Relaxed surfaces of Ca2CdAs2 (Cm)

Miller indices refer to the conventional cell with roughly a = 21.5 Å, b = 4.3 Å, c = 14.4 Å, beta = 110.0°. A slab's termination, or an adsorbate's site, needn't be the most stable one. Unless it was free, the lattice is the bulk crystal's, which may come from another functional.

A (010) slab (40 As, 40 Ca and 20 Cd atoms), relaxed in r2SCAN+rVV10 with the first 50 atoms held:
100
Lattice="14.3034 0 0 -6.993 20.1031 0 0 0 21.4529" pbc="T T F"
As 12.723 1.356 9.654
As 5.447 1.817 9.654
Cd 1.055 2.265 9.654
Cd 10.69 3.207 9.654
Ca 7.26 4.099 9.654
Ca 3.634 4.665 9.654
As -1.767 5.369 9.654
Ca 6.289 7.536 9.654
As 2.132 7.559 9.654
As 9.174 7.771 9.654
Cd -2.361 7.922 9.654
Ca 3.646 10.048 9.654
Ca 0.232 10.241 9.654
Ca -3.403 10.883 9.654
Ca 7.193 11.413 9.654
As -1.468 13.226 9.654
Ca 2.423 13.489 9.654
As 5.345 13.754 9.654
As -4.988 15.585 9.654
Ca -0.322 16.065 9.654
Ca 3.868 16.682 9.654
Cd 7.364 17.432 9.654
Cd -2.094 19.287 9.654
As 2.095 19.358 9.654
As -4.961 19.698 9.654
Ca 10.88 0.19 11.799
Ca 7.245 0.831 11.799
Ca 3.538 1.361 11.799
As 9.181 3.175 11.799
Ca 13.071 3.437 11.799
As 1.69 3.702 11.799
As 5.661 5.534 11.799
Ca 10.326 6.013 11.799
Ca 0.212 6.63 11.799
Cd 3.708 7.38 11.799
Cd 8.554 9.235 11.799
As -1.56 9.306 11.799
As 5.687 9.647 11.799
As 2.075 11.408 11.799
As 9.102 11.868 11.799
Cd 4.71 12.317 11.799
Cd 0.041 13.259 11.799
Ca -3.388 14.151 11.799
Ca 7.289 14.716 11.799
As 1.888 15.42 11.799
Ca -4.359 17.587 11.799
As 5.787 17.61 11.799
As -1.475 17.822 11.799
Cd 1.294 17.973 11.799
Ca 7.301 20.1 11.799
As 1.355 3.008 7.124
As -1.656 18.743 7.075
As 9.758 2.984 7.223
As 6.244 17.648 7.293
Ca 3.726 1.402 7.475
Ca 12.844 3.357 7.529
As -1.631 9.09 7.519
Cd 8.385 9.517 7.534
As 2.008 11.332 7.535
Cd 4.529 12.041 7.536
As 8.989 12.058 7.498
Cd 0.356 13.34 7.515
Cd 0.837 17.923 7.543
Ca 0.177 0.175 7.558
Cd 4.076 7.407 7.6
As 5.694 9.62 7.55
As 1.808 15.569 7.625
As 5.656 5.371 7.701
Ca 10.244 6 7.686
Ca 7.224 14.705 7.725
Ca 7.468 0.988 7.821
Ca 0.121 6.814 7.79
Ca -3.403 13.971 7.809
Ca -4.336 17.671 7.753
Ca 4.048 20.078 7.793
Ca 7.245 3.919 13.644
Ca -3.18 11.039 13.632
Ca 3.569 4.653 13.728
Ca 6.312 7.62 13.7
Ca 0.392 10.027 13.659
Ca 3.776 16.866 13.663
As -1.847 5.518 13.828
As -4.992 15.423 13.752
Ca -0.404 16.052 13.767
As 12.657 1.28 13.918
Cd 0.874 1.99 13.917
Cd 11.004 3.289 13.938
Cd 11.485 7.872 13.91
Ca 3.832 10.226 13.895
Ca 2.196 13.409 13.924
Cd 7.731 17.459 13.853
As 2.024 19.142 13.933
Cd -2.264 19.569 13.919
As -4.954 19.672 13.903
As 5.333 2.007 13.954
Ca 7.381 11.453 13.978
As 2.588 7.596 14.16
As -0.89 13.035 14.23
As 5.01 13.06 14.329
As 8.992 8.691 14.378

A (010) slab with O added as an adsorbate (40 As, 40 Ca, 20 Cd and 1 O atoms, net moment 0.3 μB), relaxed in r2SCAN+rVV10 with the first 50 atoms held:
101
Lattice="14.3034 0 0 -6.993 20.1031 0 0 0 21.4529" pbc="T T F"
As -1.656 18.743 5.825
As 1.355 3.008 5.874
As 9.758 2.984 5.973
As 6.244 17.648 6.043
Ca 3.726 1.402 6.225
As 8.989 12.058 6.248
Ca 0.177 0.175 6.308
Ca 12.844 3.357 6.279
Cd 4.076 7.407 6.35
As -1.631 9.09 6.269
Cd 8.385 9.517 6.284
As 5.694 9.62 6.3
As 2.008 11.332 6.285
Cd 4.529 12.041 6.286
Cd 0.356 13.34 6.265
Cd 0.837 17.923 6.293
Ca 10.244 6 6.436
As 1.808 15.569 6.375
As 5.656 5.371 6.451
Ca 0.121 6.814 6.54
Ca 7.224 14.705 6.475
Ca -4.336 17.671 6.503
Ca 4.048 20.078 6.543
Ca 7.468 0.988 6.571
Ca -3.403 13.971 6.559
As 12.723 1.356 8.404
As 5.447 1.817 8.404
Cd 1.055 2.265 8.404
Cd 10.69 3.207 8.404
Ca 7.26 4.099 8.404
Ca 3.634 4.665 8.404
As -1.767 5.369 8.404
Ca 6.289 7.536 8.404
As 2.132 7.559 8.404
As 9.174 7.771 8.404
Cd -2.361 7.922 8.404
Ca 3.646 10.048 8.404
Ca 0.232 10.241 8.404
Ca -3.403 10.883 8.404
Ca 7.193 11.413 8.404
As -1.468 13.226 8.404
Ca 2.423 13.489 8.404
As 5.345 13.754 8.404
As -4.988 15.585 8.404
Ca -0.322 16.065 8.404
Ca 3.868 16.682 8.404
Cd 7.364 17.432 8.404
Cd -2.094 19.287 8.404
As 2.095 19.358 8.404
As -4.961 19.698 8.404
Ca 10.264 5.838 10.424
Cd 1.389 17.877 10.421
Ca 3.487 1.38 10.514
As 2.048 11.363 10.475
As 9.103 12.077 10.506
Ca -4.303 17.605 10.485
Ca 7.205 20.055 10.517
As 9.286 2.931 10.643
Ca -1.195 3.464 10.554
As 1.673 3.695 10.627
As 5.869 5.575 10.644
Cd 3.73 7.48 10.554
Cd 8.561 9.296 10.602
As 5.705 9.759 10.605
Cd 4.554 12.438 10.639
Cd 0.03 13.162 10.587
Ca 7.181 14.692 10.632
As 1.858 15.3 10.587
As 5.822 17.551 10.599
As -1.46 17.917 10.61
Ca -3.217 14.236 10.654
Ca 7.155 0.628 10.765
As -1.628 9.256 10.763
Ca 10.771 0.106 10.93
Ca 0.36 6.771 10.996
Ca 7.327 3.857 12.402
Ca -3.314 11.092 12.413
Ca 3.919 16.38 12.376
Ca 3.715 4.6 12.459
As 12.318 5.555 12.557
Ca 6.191 7.692 12.559
Cd 11.21 7.86 12.646
Ca 7.244 11.5 12.621
Ca -0.156 16.23 12.578
Cd 7.691 17.475 12.564
As -4.981 19.621 12.613
As 12.712 1.278 12.732
Cd 0.905 1.958 12.666
As 5.334 1.979 12.717
As -5.014 15.458 12.662
Cd -2.339 19.578 12.722
Cd 11.062 3.28 12.755
Ca 0.276 10.495 12.763
As 1.963 18.658 12.805
Ca 3.545 10.204 12.883
As -1.202 13.327 12.865
As 5.184 13.572 12.897
As 2.836 7.36 12.98
Ca 2.129 13.19 13.079
As 8.871 8.91 13.23
O 1.954 11.231 13.788

A (010) slab with O added as an adsorbate (40 As, 40 Ca, 20 Cd and 1 O atoms, net moment 0.3 μB), relaxed in r2SCAN+rVV10 with the first 50 atoms held:
101
Lattice="14.3034 0 0 -6.993 20.1031 0 0 0 21.4529" pbc="T T F"
As -1.656 18.743 5.825
As 1.355 3.008 5.874
As 9.758 2.984 5.973
As 6.244 17.648 6.043
Ca 3.726 1.402 6.225
As 8.989 12.058 6.248
Ca 0.177 0.175 6.308
Ca 12.844 3.357 6.279
Cd 4.076 7.407 6.35
As -1.631 9.09 6.269
Cd 8.385 9.517 6.284
As 5.694 9.62 6.3
As 2.008 11.332 6.285
Cd 4.529 12.041 6.286
Cd 0.356 13.34 6.265
Cd 0.837 17.923 6.293
Ca 10.244 6 6.436
As 1.808 15.569 6.375
As 5.656 5.371 6.451
Ca 0.121 6.814 6.54
Ca 7.224 14.705 6.475
Ca -4.336 17.671 6.503
Ca 4.048 20.078 6.543
Ca 7.468 0.988 6.571
Ca -3.403 13.971 6.559
As 12.723 1.356 8.404
As 5.447 1.817 8.404
Cd 1.055 2.265 8.404
Cd 10.69 3.207 8.404
Ca 7.26 4.099 8.404
Ca 3.634 4.665 8.404
As -1.767 5.369 8.404
Ca 6.289 7.536 8.404
As 2.132 7.559 8.404
As 9.174 7.771 8.404
Cd -2.361 7.922 8.404
Ca 3.646 10.048 8.404
Ca 0.232 10.241 8.404
Ca -3.403 10.883 8.404
Ca 7.193 11.413 8.404
As -1.468 13.226 8.404
Ca 2.423 13.489 8.404
As 5.345 13.754 8.404
As -4.988 15.585 8.404
Ca -0.322 16.065 8.404
Ca 3.868 16.682 8.404
Cd 7.364 17.432 8.404
Cd -2.094 19.287 8.404
As 2.095 19.358 8.404
As -4.961 19.698 8.404
Cd 1.355 17.918 10.43
Ca 3.48 1.45 10.534
As 5.597 5.531 10.544
As 5.777 9.659 10.498
As 9.175 12.125 10.467
Ca 7.234 14.764 10.5
Ca 7.21 20.05 10.537
As 9.303 2.857 10.619
Ca 13.018 3.454 10.569
As 1.596 3.717 10.636
Ca 10.02 5.858 10.642
Cd 3.782 7.568 10.604
As -1.599 9.214 10.612
As 2.158 11.351 10.575
Cd 4.783 12.37 10.615
Cd -0.045 13.024 10.555
As 1.834 15.323 10.564
As 5.838 17.535 10.619
Ca -4.293 17.59 10.568
As -1.459 17.952 10.637
Cd 8.639 9.545 10.701
Ca -3.224 14.244 10.725
Ca 7.147 0.711 10.841
Ca 0.217 6.673 10.75
Ca 10.76 0.12 10.924
O 8.565 6.04 12.321
Ca 6.995 7.496 12.333
Ca 7.475 4.152 12.365
Ca 0.449 9.915 12.398
Ca -3.091 10.983 12.353
Ca 3.913 16.428 12.389
Ca 3.59 4.774 12.466
As 12.246 5.707 12.646
As -5.133 15.295 12.613
Ca -0.137 16.293 12.615
As -4.991 19.649 12.628
Cd 0.88 1.97 12.667
As 5.339 2.158 12.685
Ca 4.076 10.172 12.712
Ca 2.117 13.319 12.69
Cd 7.745 17.439 12.659
As 12.681 1.315 12.751
Cd 11.051 3.361 12.772
As 2.419 7.673 12.842
As 1.965 18.649 12.828
Cd -2.354 19.757 12.813
As -0.939 13.128 12.98
As 5.018 13.325 13.043
Ca 7.881 12.52 13.085
Cd 10.357 7.38 13.286
As 8.891 9.508 13.424

A (010) slab with O added as an adsorbate (40 As, 40 Ca, 20 Cd and 1 O atoms), relaxed in r2SCAN+rVV10 with the first 50 atoms held:
101
Lattice="14.3034 0 0 -6.993 20.1031 0 0 0 21.4529" pbc="T T F"
As -1.656 18.743 5.825
As 1.355 3.008 5.874
As 9.758 2.984 5.973
As 6.244 17.648 6.043
Ca 3.726 1.402 6.225
As 8.989 12.058 6.248
Ca 0.177 0.175 6.308
Ca 12.844 3.357 6.279
Cd 4.076 7.407 6.35
As -1.631 9.09 6.269
Cd 8.385 9.517 6.284
As 5.694 9.62 6.3
As 2.008 11.332 6.285
Cd 4.529 12.041 6.286
Cd 0.356 13.34 6.265
Cd 0.837 17.923 6.293
Ca 10.244 6 6.436
As 1.808 15.569 6.375
As 5.656 5.371 6.451
Ca 0.121 6.814 6.54
Ca 7.224 14.705 6.475
Ca -4.336 17.671 6.503
Ca 4.048 20.078 6.543
Ca 7.468 0.988 6.571
Ca -3.403 13.971 6.559
As 12.723 1.356 8.404
As 5.447 1.817 8.404
Cd 1.055 2.265 8.404
Cd 10.69 3.207 8.404
Ca 7.26 4.099 8.404
Ca 3.634 4.665 8.404
As -1.767 5.369 8.404
Ca 6.289 7.536 8.404
As 2.132 7.559 8.404
As 9.174 7.771 8.404
Cd -2.361 7.922 8.404
Ca 3.646 10.048 8.404
Ca 0.232 10.241 8.404
Ca -3.403 10.883 8.404
Ca 7.193 11.413 8.404
As -1.468 13.226 8.404
Ca 2.423 13.489 8.404
As 5.345 13.754 8.404
As -4.988 15.585 8.404
Ca -0.322 16.065 8.404
Ca 3.868 16.682 8.404
Cd 7.364 17.432 8.404
Cd -2.094 19.287 8.404
As 2.095 19.358 8.404
As -4.961 19.698 8.404
Ca 10.296 5.843 10.398
As 1.806 15.356 10.399
Ca 3.462 1.399 10.542
As 9.126 11.973 10.494
Ca 7.243 19.987 10.536
Ca 10.886 0.2 10.602
Ca 7.072 0.745 10.567
As 9.25 2.946 10.626
Ca -1.198 3.44 10.552
As 1.656 3.721 10.642
Cd 3.703 7.547 10.572
Cd 8.606 9.272 10.598
As 5.752 9.758 10.576
As 2.083 11.396 10.576
Cd 4.624 12.541 10.61
Cd -0.004 13.164 10.559
Ca -3.287 14.152 10.646
Ca 7.332 14.714 10.604
As 5.81 17.503 10.64
Ca -4.181 17.578 10.561
As 5.775 5.603 10.683
As -1.68 9.178 10.734
As -1.335 18.047 10.668
Ca 0.275 6.677 10.832
Cd 1.474 17.949 10.77
Ca 7.313 3.912 12.403
Ca 0.294 10.199 12.437
Ca -3.276 11.03 12.43
Ca 3.633 4.699 12.495
Ca 6.248 7.731 12.543
As -4.913 15.444 12.534
Ca 3.983 16.127 12.468
As 12.316 5.516 12.576
Ca 3.803 10.348 12.636
Cd 7.784 17.432 12.592
As -4.977 19.665 12.635
As 12.646 1.229 12.655
Cd 0.856 1.94 12.666
As 5.362 2.024 12.708
Cd 11.039 3.253 12.735
Cd 11.182 7.79 12.7
Ca 7.349 11.557 12.672
Ca -0.292 16.015 12.701
Cd -2.335 19.624 12.736
Ca 1.993 13.679 12.905
As 2.664 7.638 12.962
As -1.024 12.994 12.957
As 4.965 13.218 13.1
As 8.873 8.901 13.254
O 1.88 15.862 13.482
As 1.864 17.766 13.497

A (010) slab with O added as an adsorbate (40 As, 40 Ca, 20 Cd and 1 O atoms), relaxed in r2SCAN+rVV10 with the first 50 atoms held:
101
Lattice="14.3034 0 0 -6.993 20.1031 0 0 0 21.4529" pbc="T T F"
As -1.656 18.743 5.825
As 1.355 3.008 5.874
As 9.758 2.984 5.973
As 6.244 17.648 6.043
Ca 3.726 1.402 6.225
As 8.989 12.058 6.248
Ca 0.177 0.175 6.308
Ca 12.844 3.357 6.279
Cd 4.076 7.407 6.35
As -1.631 9.09 6.269
Cd 8.385 9.517 6.284
As 5.694 9.62 6.3
As 2.008 11.332 6.285
Cd 4.529 12.041 6.286
Cd 0.356 13.34 6.265
Cd 0.837 17.923 6.293
Ca 10.244 6 6.436
As 1.808 15.569 6.375
As 5.656 5.371 6.451
Ca 0.121 6.814 6.54
Ca 7.224 14.705 6.475
Ca -4.336 17.671 6.503
Ca 4.048 20.078 6.543
Ca 7.468 0.988 6.571
Ca -3.403 13.971 6.559
As 12.723 1.356 8.404
As 5.447 1.817 8.404
Cd 1.055 2.265 8.404
Cd 10.69 3.207 8.404
Ca 7.26 4.099 8.404
Ca 3.634 4.665 8.404
As -1.767 5.369 8.404
Ca 6.289 7.536 8.404
As 2.132 7.559 8.404
As 9.174 7.771 8.404
Cd -2.361 7.922 8.404
Ca 3.646 10.048 8.404
Ca 0.232 10.241 8.404
Ca -3.403 10.883 8.404
Ca 7.193 11.413 8.404
As -1.468 13.226 8.404
Ca 2.423 13.489 8.404
As 5.345 13.754 8.404
As -4.988 15.585 8.404
Ca -0.322 16.065 8.404
Ca 3.868 16.682 8.404
Cd 7.364 17.432 8.404
Cd -2.094 19.287 8.404
As 2.095 19.358 8.404
As -4.961 19.698 8.404
Ca 0.104 6.388 10.432
Cd 1.347 17.928 10.422
Ca 3.504 1.44 10.526
Ca 13.017 3.344 10.546
As 5.595 5.482 10.508
As 5.793 9.71 10.49
Ca 7.153 14.892 10.465
Ca 7.215 20.062 10.522
As 1.621 3.689 10.626
Cd 3.714 7.548 10.576
Cd 4.763 12.439 10.607
Cd -0.027 13.125 10.568
As 1.851 15.33 10.562
Ca -4.291 17.645 10.569
As 5.804 17.579 10.6
As -1.469 17.965 10.627
As 9.283 2.973 10.658
As -1.361 9.174 10.702
Cd 8.588 9.3 10.683
As 2.17 11.341 10.66
Ca -3.291 14.293 10.694
Ca 7.165 0.739 10.839
Ca 9.937 5.916 10.783
As 9.252 11.887 10.8
Ca 10.748 0.139 10.895
Ca 0.979 9.328 12.318
Ca -2.635 11.209 12.279
Ca 7.426 4.204 12.439
Ca 6.347 7.481 12.363
Ca 3.853 16.528 12.388
Ca 3.647 4.661 12.477
As -1.774 5.411 12.543
O 8.386 6.25 12.544
Cd -2.649 7.776 12.527
As -5.155 15.457 12.556
Ca -0.125 16.411 12.629
Cd 7.689 17.58 12.636
As -4.966 19.704 12.633
Cd 0.846 1.991 12.669
As 5.365 2.162 12.704
Ca 2.064 13.357 12.723
As 12.686 1.196 12.773
Cd 11.068 3.236 12.787
Ca 4.286 10.405 12.789
As 1.942 18.763 12.793
Cd -2.316 19.756 12.807
As 9.059 7.985 12.983
As -1.006 13.496 12.954
As 5.003 13.439 13.051
As 3.227 7.668 13.177
Ca 7.885 13.011 13.159

A (010) slab (40 As, 40 Ca and 20 Cd atoms), relaxed in r2SCAN+rVV10 with the first 50 atoms held:
100
Lattice="14.3034 0 0 -6.993 20.1031 0 0 0 21.4529" pbc="T T F"
As -1.656 18.743 5.825
As 1.355 3.008 5.874
As 9.758 2.984 5.973
As 6.244 17.648 6.043
Ca 3.726 1.402 6.225
As 8.989 12.058 6.248
Ca 0.177 0.175 6.308
Ca 12.844 3.357 6.279
Cd 4.076 7.407 6.35
As -1.631 9.09 6.269
Cd 8.385 9.517 6.284
As 5.694 9.62 6.3
As 2.008 11.332 6.285
Cd 4.529 12.041 6.286
Cd 0.356 13.34 6.265
Cd 0.837 17.923 6.293
Ca 10.244 6 6.436
As 1.808 15.569 6.375
As 5.656 5.371 6.451
Ca 0.121 6.814 6.54
Ca 7.224 14.705 6.475
Ca -4.336 17.671 6.503
Ca 4.048 20.078 6.543
Ca 7.468 0.988 6.571
Ca -3.403 13.971 6.559
As 12.723 1.356 8.404
As 5.447 1.817 8.404
Cd 1.055 2.265 8.404
Cd 10.69 3.207 8.404
Ca 7.26 4.099 8.404
Ca 3.634 4.665 8.404
As -1.767 5.369 8.404
Ca 6.289 7.536 8.404
As 2.132 7.559 8.404
As 9.174 7.771 8.404
Cd -2.361 7.922 8.404
Ca 3.646 10.048 8.404
Ca 0.232 10.241 8.404
Ca -3.403 10.883 8.404
Ca 7.193 11.413 8.404
As -1.468 13.226 8.404
Ca 2.423 13.489 8.404
As 5.345 13.754 8.404
As -4.988 15.585 8.404
Ca -0.322 16.065 8.404
Ca 3.868 16.682 8.404
Cd 7.364 17.432 8.404
Cd -2.094 19.287 8.404
As 2.095 19.358 8.404
As -4.961 19.698 8.404
Ca 10.284 5.832 10.402
Cd 1.373 17.9 10.429
Ca 3.461 1.414 10.518
As 9.154 12.01 10.484
Ca 7.185 20.011 10.534
As 9.249 2.973 10.637
Ca 13.084 3.416 10.555
As 1.648 3.74 10.625
Cd 3.702 7.545 10.589
Cd 8.663 9.319 10.597
As 5.78 9.763 10.578
As 2.1 11.341 10.565
Cd 4.674 12.485 10.606
Cd -0.085 13.056 10.574
Ca -3.296 14.237 10.638
Ca 7.276 14.733 10.615
As 1.795 15.303 10.587
As 5.825 17.497 10.628
Ca -4.278 17.589 10.556
As -1.446 17.953 10.617
As 5.77 5.616 10.693
As -1.665 9.216 10.714
Ca 7.12 0.643 10.801
Ca 0.24 6.644 10.776
Ca 10.736 0.128 10.93
Ca 7.275 3.878 12.4
Ca -3.21 11.088 12.426
Ca 3.853 16.494 12.402
Ca 3.605 4.716 12.498
Ca 6.382 7.737 12.504
Ca 0.357 10.045 12.463
As 12.316 5.535 12.564
As -4.981 15.41 12.556
Ca -0.168 16.334 12.621
Cd 7.761 17.434 12.64
As -5.013 19.666 12.624
As 12.69 1.265 12.737
Cd 0.882 1.977 12.65
As 5.27 2.043 12.733
Cd 11.206 7.82 12.682
Ca 3.865 10.287 12.651
Ca 7.42 11.654 12.706
Ca 2.068 13.35 12.708
Cd -2.388 19.629 12.749
Cd 11.037 3.263 12.753
As 1.916 18.721 12.814
As 2.578 7.655 12.948
As -0.912 13.011 13.036
As 4.96 13.248 13.096
As 8.933 8.984 13.264

A (010) slab (40 As, 40 Ca and 20 Cd atoms), relaxed in HSE06+D4 with the first 50 atoms held:
100
Lattice="14.3034 0 0 -6.993 20.1031 0 0 0 21.4529" pbc="T T F"
As -1.656 18.743 5.825
As 1.355 3.008 5.874
As 9.758 2.984 5.973
As 6.244 17.648 6.043
Ca 3.726 1.402 6.225
As 8.989 12.058 6.248
Ca 0.177 0.175 6.308
Ca 12.844 3.357 6.279
Cd 4.076 7.407 6.35
As -1.631 9.09 6.269
Cd 8.385 9.517 6.284
As 5.694 9.62 6.3
As 2.008 11.332 6.285
Cd 4.529 12.041 6.286
Cd 0.356 13.34 6.265
Cd 0.837 17.923 6.293
Ca 10.244 6 6.436
As 1.808 15.569 6.375
As 5.656 5.371 6.451
Ca 0.121 6.814 6.54
Ca 7.224 14.705 6.475
Ca -4.336 17.671 6.503
Ca 4.048 20.078 6.543
Ca 7.468 0.988 6.571
Ca -3.403 13.971 6.559
As 12.723 1.356 8.404
As 5.447 1.817 8.404
Cd 1.055 2.265 8.404
Cd 10.69 3.207 8.404
Ca 7.26 4.099 8.404
Ca 3.634 4.665 8.404
As -1.767 5.369 8.404
Ca 6.289 7.536 8.404
As 2.132 7.559 8.404
As 9.174 7.771 8.404
Cd -2.361 7.922 8.404
Ca 3.646 10.048 8.404
Ca 0.232 10.241 8.404
Ca -3.403 10.883 8.404
Ca 7.193 11.413 8.404
As -1.468 13.226 8.404
Ca 2.423 13.489 8.404
As 5.345 13.754 8.404
As -4.988 15.585 8.404
Ca -0.322 16.065 8.404
Ca 3.868 16.682 8.404
Cd 7.364 17.432 8.404
Cd -2.094 19.287 8.404
As 2.095 19.358 8.404
As -4.961 19.698 8.404
Ca 10.263 5.817 10.383
Cd 1.372 17.888 10.42
Ca 3.459 1.424 10.504
Ca 13.084 3.417 10.547
As 9.151 12.021 10.466
Ca -4.279 17.588 10.545
Ca 7.177 20.01 10.522
As 9.25 2.958 10.627
As 1.644 3.746 10.617
Cd 3.706 7.56 10.582
Cd 8.674 9.334 10.587
As 5.782 9.763 10.565
As 2.109 11.337 10.566
Cd 4.681 12.473 10.597
Cd -0.078 13.046 10.57
Ca -3.295 14.25 10.605
Ca 7.276 14.73 10.597
As 1.796 15.289 10.584
As 5.823 17.497 10.619
As -1.444 17.946 10.61
As 5.78 5.623 10.685
As -1.675 9.246 10.699
Ca 7.121 0.642 10.786
Ca 0.236 6.635 10.76
Ca 10.738 0.121 10.918
Ca 7.26 3.857 12.366
Ca 0.375 10.006 12.439
Ca -3.2 11.131 12.406
Ca 3.843 16.502 12.38
Ca 3.612 4.721 12.474
As 12.296 5.552 12.535
Ca 6.415 7.746 12.483
As -4.981 15.392 12.541
Cd 0.883 1.98 12.638
Cd 11.185 7.841 12.641
Ca -0.186 16.303 12.598
Cd 7.768 17.424 12.636
As -5.018 19.667 12.594
As 12.692 1.266 12.719
As 5.255 2.035 12.723
Ca 3.88 10.279 12.66
Ca 7.433 11.688 12.701
Ca 2.067 13.342 12.735
Cd -2.395 19.622 12.73
Cd 11.045 3.268 12.753
As 1.908 18.721 12.805
As 2.571 7.65 12.936
As -0.903 13.023 13.04
As 4.957 13.238 13.096
As 8.935 9.022 13.257
